Relaxed surfaces of Sr2AlRhO6 (P63/mmc)

Miller indices refer to the conventional cell with roughly a = 5.5 Å, c = 18.0 Å. A slab's termination, or an adsorbate's site, needn't be the most stable one. Unless it was free, the lattice is the bulk crystal's, which may come from another functional.

A (10-10) slab (12 Al, 72 O, 12 Rh and 24 Sr atoms, net moment 24 μB), relaxed in r2SCAN with the first 44 atoms held:
120
Lattice="5.4554 0 0 0 18.2179 0 0 0 29.5737" pbc="T T F"
O 1.364 0 12.425
O 4.092 0 12.425
O 1.364 9.109 12.425
O 4.092 9.109 12.425
Al 2.728 0.966 13.212
Sr 2.728 4.554 13.212
Al 2.728 8.143 13.212
O 0 11.316 13.167
Sr 2.728 11.287 13.212
O 0 16.011 13.167
Sr 2.728 16.04 13.212
O 0 4.554 13.287
O 1.403 2.207 13.977
O 4.052 2.207 13.977
O 1.403 6.902 13.977
O 4.052 6.902 13.977
O 1.299 13.663 14.037
O 4.157 13.663 14.037
Sr 0 0 14.787
O 2.728 0 14.787
Rh 0 3.24 14.787
Rh 0 5.869 14.787
Sr 0 9.109 14.787
O 2.728 9.109 14.787
Rh 0 12.349 14.787
Rh 0 14.977 14.787
O 1.299 4.554 15.537
O 4.157 4.554 15.537
O 1.403 11.316 15.597
O 4.052 11.316 15.597
O 1.403 16.011 15.597
O 4.052 16.011 15.597
O 0 13.663 16.286
O 0 2.207 16.407
Sr 2.728 2.178 16.362
O 0 6.902 16.407
Sr 2.728 6.931 16.362
Al 2.728 10.075 16.362
Sr 2.728 13.663 16.362
Al 2.728 17.252 16.362
O 1.364 0 17.149
O 4.092 0 17.149
O 1.364 9.109 17.149
O 4.092 9.109 17.149
O 5.444 0.005 7.421
O 0.011 9.104 7.421
O 2.728 4.554 8.48
Sr 0.011 11.235 8.493
O 2.743 11.173 8.534
Sr 5.444 16.091 8.493
O 2.712 16.154 8.534
Sr 0 4.554 8.605
Al 5.412 1.076 8.743
Al 0.044 8.033 8.743
O 4.022 2.09 9.13
O 1.203 2.255 9.149
O 4.252 6.854 9.149
O 1.433 7.019 9.13
O 1.428 13.655 9.262
O 4.028 13.672 9.262
Rh 2.687 3.249 9.955
Rh 2.769 5.86 9.955
Rh 2.735 12.329 9.982
Rh 2.72 14.998 9.982
O 5.447 9.144 10.114
O 0.009 18.183 10.114
Sr 2.744 9.114 10.193
Sr 2.711 18.213 10.193
O 4.032 4.505 10.72
O 1.424 4.604 10.72
O 1.342 11.321 10.873
O 4.141 11.341 10.874
O 1.314 15.986 10.874
O 4.114 16.006 10.873
O 2.728 13.663 11.489
O 2.682 2.201 11.608
O 2.774 6.908 11.608
Sr 0 13.663 11.6
Sr 5.442 2.207 11.716
Sr 0.014 6.902 11.716
Al 0.003 10.121 11.677
Al 5.453 17.205 11.677
Al 5.453 1.012 17.897
Al 0.003 8.097 17.897
Sr 0.014 11.316 17.858
Sr 5.442 16.011 17.858
Sr 0 4.554 17.974
O 2.774 11.31 17.966
O 2.682 16.017 17.966
O 2.728 4.554 18.085
O 1.314 2.232 18.7
O 4.114 2.212 18.701
O 1.342 6.897 18.701
O 4.141 6.877 18.7
O 1.424 13.614 18.854
O 4.032 13.713 18.854
Sr 2.711 0.005 19.381
Sr 2.744 9.104 19.381
O 0.009 0.035 19.46
O 5.447 9.074 19.46
Rh 2.72 3.22 19.591
Rh 2.735 5.889 19.591
Rh 2.769 12.358 19.619
Rh 2.687 14.969 19.619
O 4.028 4.546 20.312
O 1.428 4.563 20.312
O 1.433 11.199 20.443
O 4.252 11.364 20.425
O 1.203 15.963 20.425
O 4.022 16.128 20.443
Al 0.044 10.185 20.831
Al 5.412 17.142 20.831
O 2.712 2.064 21.04
O 2.743 7.045 21.04
Sr 0 13.663 20.968
Sr 5.444 2.126 21.08
Sr 0.011 6.982 21.08
O 2.728 13.663 21.094
O 0.011 9.114 22.152
O 5.444 18.213 22.152

A (10-10) slab (12 Al, 72 O, 12 Rh and 24 Sr atoms, net moment 20 μB), relaxed in r2SCAN with the first 40 atoms held:
120
Lattice="5.4554 0 0 0 18.2179 0 0 0 28.8317" pbc="T T F"
O 1.364 0 12.425
O 4.092 0 12.425
O 1.364 9.109 12.425
O 4.092 9.109 12.425
Al 2.728 0.966 13.212
Sr 2.728 4.554 13.212
Al 2.728 8.143 13.212
O 0 11.316 13.167
Sr 2.728 11.287 13.212
O 0 16.011 13.167
Sr 2.728 16.04 13.212
O 0 4.554 13.287
O 1.403 2.207 13.977
O 4.052 2.207 13.977
O 1.403 6.902 13.977
O 4.052 6.902 13.977
O 1.299 13.663 14.037
O 4.157 13.663 14.037
Sr 0 0 14.787
O 2.728 0 14.787
Rh 0 3.24 14.787
Rh 0 5.869 14.787
Sr 0 9.109 14.787
O 2.728 9.109 14.787
Rh 0 12.349 14.787
Rh 0 14.977 14.787
O 1.299 4.554 15.537
O 4.157 4.554 15.537
O 1.403 11.316 15.597
O 4.052 11.316 15.597
O 1.403 16.011 15.597
O 4.052 16.011 15.597
O 0 13.663 16.286
O 0 2.207 16.407
Sr 2.728 2.178 16.362
O 0 6.902 16.407
Sr 2.728 6.931 16.362
Al 2.728 10.075 16.362
Sr 2.728 13.663 16.362
Al 2.728 17.252 16.362
O 0.06 17.611 6.879
O 5.329 0.69 7.097
O 0.661 9.085 7.39
O 4.69 9.109 7.416
O 2.749 4.528 8.506
O 2.703 11.178 8.543
Sr 5.408 4.662 8.649
Sr 5.446 11.383 8.628
O 2.757 16.129 8.56
Sr 0.018 15.791 8.678
Al 0.118 1.178 8.846
Al 5.411 8.033 8.772
O 1.661 1.908 9.07
O 1.231 6.873 9.122
O 4.081 6.959 9.193
O 4.434 2.379 9.298
O 4.057 13.633 9.273
O 1.406 13.657 9.273
O 5.442 18.051 9.932
Rh 2.791 3.249 9.996
Rh 2.665 5.841 9.987
Rh 2.72 12.323 10.002
Rh 2.743 14.97 10.012
O 0.012 9.198 10.066
Sr 2.711 9.112 10.183
Sr 2.767 18.152 10.232
O 1.373 4.476 10.71
O 3.983 4.633 10.809
O 1.309 11.343 10.894
O 4.113 11.314 10.889
O 1.355 15.993 10.914
O 4.157 15.956 10.915
O 2.731 13.648 11.505
O 2.776 2.197 11.631
O 2.645 6.92 11.616
Sr 5.429 6.893 11.74
Al 5.455 10.123 11.683
Sr 0.002 13.647 11.679
Al 0.007 17.187 11.672
Sr 0.013 2.291 11.785
O 4.096 9.134 17.228
O 1.327 9.152 17.228
O 1.328 18.173 17.229
O 4.096 18.195 17.226
Sr 0.029 11.445 17.695
Sr 0.03 15.882 17.695
Sr 5.445 4.555 17.841
Al 5.437 1.072 17.876
Al 5.436 8.037 17.877
O 2.774 11.293 18.02
O 2.782 16.034 18.019
O 2.711 4.555 18.092
O 1.3 2.221 18.674
O 4.109 2.221 18.673
O 1.299 6.886 18.675
O 4.108 6.89 18.673
O 1.504 13.666 18.73
O 4.098 13.66 18.965
Sr 2.668 0.094 19.359
Sr 2.666 9.013 19.359
Rh 2.707 3.243 19.587
Rh 2.706 5.866 19.587
Rh 2.684 12.378 19.648
Rh 2.689 14.948 19.648
O 5.439 0.228 19.824
O 5.443 8.883 19.826
O 1.369 4.554 20.328
O 4.042 4.555 20.333
O 1.025 11.481 20.353
O 1.036 15.856 20.351
Al 5.26 10.372 20.571
Al 5.265 16.957 20.571
Sr 5.43 2.506 20.807
Sr 5.429 6.604 20.808
O 3.737 11.028 20.8
O 3.748 16.29 20.803
Sr 5.433 13.669 20.969
O 2.701 2.055 21.066
O 2.702 7.053 21.066
O 2.605 13.663 21.16

A (11-20) slab (16 Al, 96 O, 16 Rh and 32 Sr atoms, net moment 28 μB), relaxed in r2SCAN with the first 64 atoms held:
160
Lattice="9.4491 0 0 0 18.2179 0 0 0 26.3896" pbc="T T F"
O 0 0 11.831
Sr 4.725 0 11.831
Al 1.575 0.966 11.831
O 3.104 2.207 11.831
Sr 7.874 2.178 11.831
Rh 4.725 3.24 11.831
Sr 1.575 4.554 11.831
O 6.224 4.554 11.831
Rh 4.725 5.869 11.831
O 3.104 6.902 11.831
Sr 7.874 6.931 11.831
Al 1.575 8.143 11.831
O 0 9.109 11.831
Sr 4.725 9.109 11.831
Al 7.874 10.075 11.831
Sr 1.575 11.287 11.831
O 6.345 11.316 11.831
Rh 4.725 12.349 11.831
O 3.225 13.663 11.831
Sr 7.874 13.663 11.831
Rh 4.725 14.977 11.831
Sr 1.575 16.04 11.831
O 6.345 16.011 11.831
Al 7.874 17.252 11.831
O 3.975 4.554 13.13
O 5.474 13.663 13.13
O 2.362 0 13.195
O 7.087 0 13.195
O 0.81 2.207 13.155
O 5.535 2.207 13.234
O 0.81 6.902 13.155
O 5.535 6.902 13.234
O 2.362 9.109 13.195
O 7.087 9.109 13.195
O 3.914 11.316 13.234
O 8.639 11.316 13.155
O 3.914 16.011 13.234
O 8.639 16.011 13.155
O 8.699 4.554 13.26
O 0.75 13.663 13.26
Sr 0 0 14.559
O 4.725 0 14.559
Al 6.299 0.966 14.559
Sr 3.15 2.178 14.559
O 7.829 2.207 14.559
Rh 0 3.24 14.559
O 1.499 4.554 14.559
Sr 6.299 4.554 14.559
Rh 0 5.869 14.559
Sr 3.15 6.931 14.559
O 7.829 6.902 14.559
Al 6.299 8.143 14.559
Sr 0 9.109 14.559
O 4.725 9.109 14.559
Al 3.15 10.075 14.559
O 1.62 11.316 14.559
Sr 6.299 11.287 14.559
Rh 0 12.349 14.559
Sr 3.15 13.663 14.559
O 7.95 13.663 14.559
Rh 0 14.977 14.559
O 1.62 16.011 14.559
Sr 6.299 16.04 14.559
Al 3.15 17.252 14.559
O 8.602 4.626 7.742
O 2.317 17.647 7.715
O 0.969 2.238 7.799
O 0.899 7.135 7.806
O 8.501 11.158 7.831
O 0.807 13.688 7.786
O 8.547 16.181 7.888
O 2.37 10.744 8.044
O 7.092 1.751 8.057
O 4.881 9.045 8.712
O 7.649 7.108 8.752
Rh 0.077 3.335 8.908
Rh 9.401 6.016 8.866
Rh 9.368 12.353 8.895
O 4.695 18.207 8.871
O 1.492 4.727 9.01
O 7.871 13.675 8.992
Rh 9.408 15.022 8.982
Sr 0.129 0.008 9.051
O 7.984 2.165 9.16
Sr 0.029 9.148 9.179
O 1.553 11.283 9.154
O 1.649 15.979 9.247
Al 3.157 17.238 9.229
Al 6.098 0.907 9.305
Sr 3.04 2.252 9.284
Sr 6.482 4.545 9.26
Sr 2.982 6.699 9.313
Al 6.282 8.077 9.315
Al 3.459 9.967 9.25
Sr 6.448 11.491 9.315
Sr 2.922 13.699 9.3
Sr 6.421 15.858 9.305
O 8.682 4.684 10.249
O 5.436 6.877 10.249
O 4.061 11.277 10.231
O 4.037 15.994 10.194
O 5.491 2.233 10.266
O 2.467 9.011 10.345
O 0.676 13.624 10.298
O 3.985 4.545 10.432
O 7.075 9.178 10.409
O 5.457 13.658 10.449
O 7.076 18.141 10.366
O 2.401 0.07 10.458
O 0.822 2.319 10.492
O 0.712 6.983 10.476
O 8.657 11.336 10.499
O 8.64 15.957 10.555
O 3.921 11.487 15.817
O 5.404 2.227 15.898
O 5.446 6.898 15.929
O 0.752 13.667 15.947
O 4.015 16.1 15.924
O 7.123 0.124 16.014
O 8.681 4.564 15.964
O 7.193 9.016 15.968
O 2.421 9.198 15.998
O 2.303 18.146 15.99
O 3.859 4.55 16.149
O 0.734 6.888 16.094
O 5.503 13.85 16.105
O 8.767 16.032 16.119
O 0.63 2.21 16.157
O 8.808 11.299 16.224
Al 1.581 8.083 17.047
Al 1.465 1.004 17.087
Sr 7.649 2.414 17.067
Sr 1.684 4.552 17.138
Sr 7.686 6.759 17.094
Sr 1.732 11.436 17.081
O 6.33 11.379 17.101
Sr 7.704 13.624 17.106
Sr 1.76 15.851 17.078
Al 7.963 17.235 17.088
Sr 4.715 0.033 17.195
Al 8.077 9.988 17.183
Sr 4.927 9.18 17.346
O 6.098 4.535 17.366
Rh 4.727 12.41 17.388
O 3.265 13.831 17.387
Rh 4.606 3.193 17.51
Rh 4.623 5.905 17.509
Rh 4.795 15.117 17.52
O 2.853 2.018 17.607
O 2.907 7.038 17.604
O 0.184 9.058 17.568
O 6.569 16.26 17.632
O 0 18.213 17.639
O 3.84 11.244 18.465
O 5.57 2.076 18.564
O 5.582 6.961 18.603
O 5.609 13.694 18.601
O 3.857 16.246 18.589
O 3.767 4.544 18.653
O 7.153 9.853 18.667

A (10-12) slab (12 Al, 72 O, 12 Rh and 24 Sr atoms, net moment 24 μB), relaxed in r2SCAN with the first 48 atoms held:
120
Lattice="5.4554 0 0 0 20.5226 0 0 0 28.4041" pbc="T T F"
Sr 0 8.086 11.894
O 2.728 8.086 11.894
O 0 18.347 11.894
Sr 2.728 18.347 11.894
O 1.325 0.157 12.191
O 4.131 0.157 12.191
O 0 5.381 12.316
Sr 2.728 5.427 12.289
Sr 0 2.593 12.593
O 2.728 2.558 12.66
Al 0 16.765 12.847
O 1.299 12.474 13.325
O 4.157 12.474 13.325
Rh 2.728 0.701 13.386
Rh 0 10.963 13.386
O 1.403 9.672 13.629
O 4.052 9.672 13.629
O 0 14.959 13.633
Al 2.728 8.218 13.737
Sr 2.728 14.963 13.687
O 1.364 6.998 13.991
O 4.092 6.998 13.991
O 1.364 17.26 13.991
O 4.092 17.26 13.991
Al 0 5.779 14.245
Sr 0 19.556 14.295
O 2.728 19.56 14.348
O 1.325 4.325 14.353
O 4.131 4.325 14.353
Rh 2.728 3.034 14.596
Rh 0 13.295 14.596
O 1.429 1.523 14.657
O 4.026 1.523 14.657
Al 2.728 17.754 15.135
O 0 11.439 15.322
Sr 2.728 11.404 15.389
Sr 0 8.57 15.693
O 2.728 8.616 15.666
O 1.403 13.84 15.791
O 4.052 13.84 15.791
O 0 5.911 16.088
Sr 2.728 5.911 16.088
Sr 0 16.172 16.088
O 2.728 16.172 16.088
O 1.403 18.504 16.385
O 4.052 18.504 16.385
O 2.728 3.205 16.51
Sr 0 3.252 16.483
O 2.728 19.604 7.328
Sr 0 0.036 7.756
O 1.386 2.24 8.112
O 4.07 2.24 8.112
O 0 4.708 8.436
Sr 2.728 4.632 8.559
Al 2.728 18.878 8.868
Rh 0 2.859 9.151
Rh 2.728 12.951 9.199
O 1.446 14.515 9.167
O 4.009 14.515 9.167
O 1.295 11.706 9.274
O 4.161 11.706 9.274
O 2.728 17.149 9.351
Sr 0 16.984 9.634
Al 0 10.364 9.696
O 1.31 19.463 9.746
O 4.146 19.463 9.746
O 1.364 9.159 9.776
O 4.091 9.159 9.776
O 1.476 6.524 10.046
O 3.979 6.524 10.046
Al 2.728 7.995 10.123
O 0 1.251 10.223
Sr 2.728 1.318 10.207
Rh 0 5.29 10.339
Rh 2.728 15.399 10.315
O 1.304 3.77 10.445
O 4.151 3.77 10.445
O 2.728 13.492 11.037
Al 0 19.965 10.982
Sr 0 13.523 11.118
Sr 2.728 10.74 11.528
O 0 10.81 11.459
O 1.332 16.011 11.554
O 4.124 16.011 11.554
Sr 2.728 0.434 16.737
O 0 0.357 16.869
Al 2.728 14.49 17.04
O 1.406 10.246 17.548
O 4.05 10.246 17.548
Rh 2.728 8.784 17.564
Rh 0 19.103 17.647
O 2.728 12.636 17.705
O 1.335 7.482 17.778
O 4.121 7.482 17.778
Sr 0 12.524 17.759
Al 0 6.077 17.981
O 1.368 4.82 18.167
O 4.087 4.82 18.167
O 1.406 14.98 18.269
O 4.049 14.98 18.269
Sr 2.728 17.579 18.322
Al 2.728 3.588 18.406
O 1.396 2.161 18.506
O 4.06 2.161 18.506
Rh 0 0.861 18.843
Al 0 15.666 18.849
O 0 17.348 18.762
Rh 2.728 11.145 18.899
O 1.335 19.898 18.9
O 4.12 19.898 18.9
Sr 0 9.075 19.42
O 2.728 9.157 19.537
Sr 2.728 6.32 19.716
O 0 6.488 19.861
O 1.321 11.597 19.912
O 4.134 11.597 19.912
Sr 0 3.859 20.088
O 2.728 3.71 20.284
Sr 2.728 1.202 20.391
O 0 1.297 20.689

A (11-21) slab (16 Al, 96 O, 16 Rh and 32 Sr atoms, net moment 26 μB), relaxed in r2SCAN with the first 68 atoms held:
160
Lattice="9.4491 0 0 4.7246 18.421 0 0 0 28.3124" pbc="T T F"
O 8.639 10.176 11.824
Rh 4.725 1.993 11.938
Sr 1.575 3.293 12.133
O 6.224 3.293 12.133
O 10.199 12.513 12.068
O 5.474 12.493 12.198
Rh 4.725 4.592 12.328
O 3.914 14.83 12.442
O 3.104 5.614 12.481
Sr 7.874 5.642 12.485
O 8.639 14.819 12.519
Al 11.024 6.842 12.664
Sr 4.725 7.797 12.807
O 9.449 7.797 12.807
O 7.087 17.007 12.807
O 11.811 17.007 12.807
Al 7.874 8.752 12.95
O 0.81 0.775 13.095
O 6.345 9.98 13.134
Sr 11.024 9.951 13.13
O 5.535 0.763 13.173
Rh 4.725 11.001 13.287
O 3.975 3.1 13.417
O 8.699 3.081 13.546
O 3.225 12.301 13.482
Sr 7.874 12.301 13.482
Rh 4.725 13.601 13.676
O 10.259 5.418 13.79
O 6.345 14.623 13.829
Sr 11.024 14.651 13.834
O 5.535 5.406 13.868
Al 7.874 15.85 14.013
O 2.362 7.595 14.156
O 7.087 7.595 14.156
Sr 4.725 16.805 14.156
O 9.449 16.805 14.156
Al 11.024 17.76 14.299
O 8.639 9.783 14.444
Sr 3.15 0.539 14.479
O 7.829 0.567 14.483
O 3.914 9.772 14.522
Rh 9.449 1.589 14.636
O 1.499 2.889 14.831
Sr 6.299 2.889 14.831
O 5.474 12.109 14.766
O 10.199 12.089 14.895
Rh 9.449 4.188 15.025
O 8.639 14.426 15.139
Sr 3.15 5.239 15.182
O 7.829 5.21 15.178
O 3.914 14.415 15.217
Al 6.299 6.438 15.362
O 4.725 7.393 15.505
Sr 9.449 7.393 15.505
O 7.087 16.603 15.505
O 11.811 16.603 15.505
Al 3.15 8.348 15.648
O 5.535 0.371 15.793
Sr 6.299 9.547 15.828
O 11.069 9.576 15.832
O 0.81 0.359 15.871
Rh 9.449 10.598 15.985
O 8.699 2.696 16.115
O 3.975 2.677 16.244
Sr 3.15 11.897 16.179
O 7.95 11.897 16.179
Rh 9.449 13.197 16.374
O 5.535 5.014 16.488
O 0.861 1.564 7.742
O 8.552 3.925 8.106
O 9.899 17.817 8.266
O 10.322 6.369 8.565
O 7.095 17.497 8.647
O 7.71 1.282 8.735
Al 8.614 16.772 8.683
Sr 4.757 17.789 8.804
Rh 9.381 2.427 9.036
Al 6.442 0.142 9.219
Sr 2.977 1.454 9.195
O 8.513 10.417 9.193
O 11.798 9.94 9.308
O 1.414 3.727 9.409
Rh 9.377 5.084 9.451
O 7.639 6.241 9.496
O 10.281 12.881 9.489
Sr 6.439 3.673 9.583
O 4.894 8.209 9.704
O 8.66 15.526 9.845
Sr 2.935 5.742 9.96
O 12.05 17.326 10.078
Al 6.275 7.137 10.169
Sr 9.475 8.212 10.151
O 5.544 1.18 10.304
O 0.756 1.058 10.421
Al 3.455 9.01 10.379
Rh 9.388 11.455 10.436
O 11.008 10.329 10.508
O 8.605 3.48 10.597
O 3.972 3.48 10.738
Sr 6.464 10.5 10.668
O 7.926 12.803 10.692
O 5.394 5.829 10.9
Rh 9.524 14.008 10.923
Sr 12.385 12.646 11.007
O 11.234 14.962 11.11
O 10.152 5.795 11.182
O 4.932 16.961 11.236
O 2.458 7.889 11.304
Sr 6.508 14.947 11.317
O 7.064 8.057 11.424
Al 12.601 16.253 11.431
O 4.061 10.167 11.542
O 3.124 0.768 11.569
Sr 9.525 17.166 11.689
Al 6.214 18.279 11.745
Sr 7.894 1.214 11.899
O 11.077 14.181 16.429
Sr 6.221 14.047 16.493
O 10.151 4.931 16.739
Al 12.627 15.368 16.707
Al 6.115 17.373 16.717
Sr 9.525 16.396 16.807
O 2.334 7.248 16.899
O 4.73 16.377 16.924
O 7.189 7.07 16.957
O 3.221 0.124 17.077
O 3.939 9.375 17.143
Sr 12.407 18.358 17.14
Sr 1.776 2.466 17.326
O 8.799 9.287 17.413
Rh 4.785 1.24 17.465
O 10.168 11.688 17.543
O 6.217 2.604 17.582
Sr 7.719 4.614 17.639
O 5.447 11.601 17.663
O 3.873 13.837 17.72
Al 1.559 5.991 17.82
Rh 4.691 3.867 17.9
O 8.776 14.05 17.929
Sr 4.769 7.029 18.137
O 11.655 16.052 18.079
O 6.99 18.089 18.12
O 2.954 4.958 18.158
Al 8.185 7.848 18.183
Sr 11.181 9.385 18.349
O 6.312 9.152 18.482
O 5.552 0.058 18.563
O 9.606 6.844 18.572
Sr 7.664 11.571 18.699
O 3.849 2.376 18.795
Rh 4.653 10.165 18.866
O 3.168 11.46 18.961
Sr 11.181 13.954 19.026
O 5.619 4.807 19.14
O 6.299 13.706 19.122
Rh 4.698 12.867 19.176
O 7.091 8.403 19.499
O 3.793 8.811 19.735
O 5.48 11.314 20.178
O 3.799 13.73 20.464
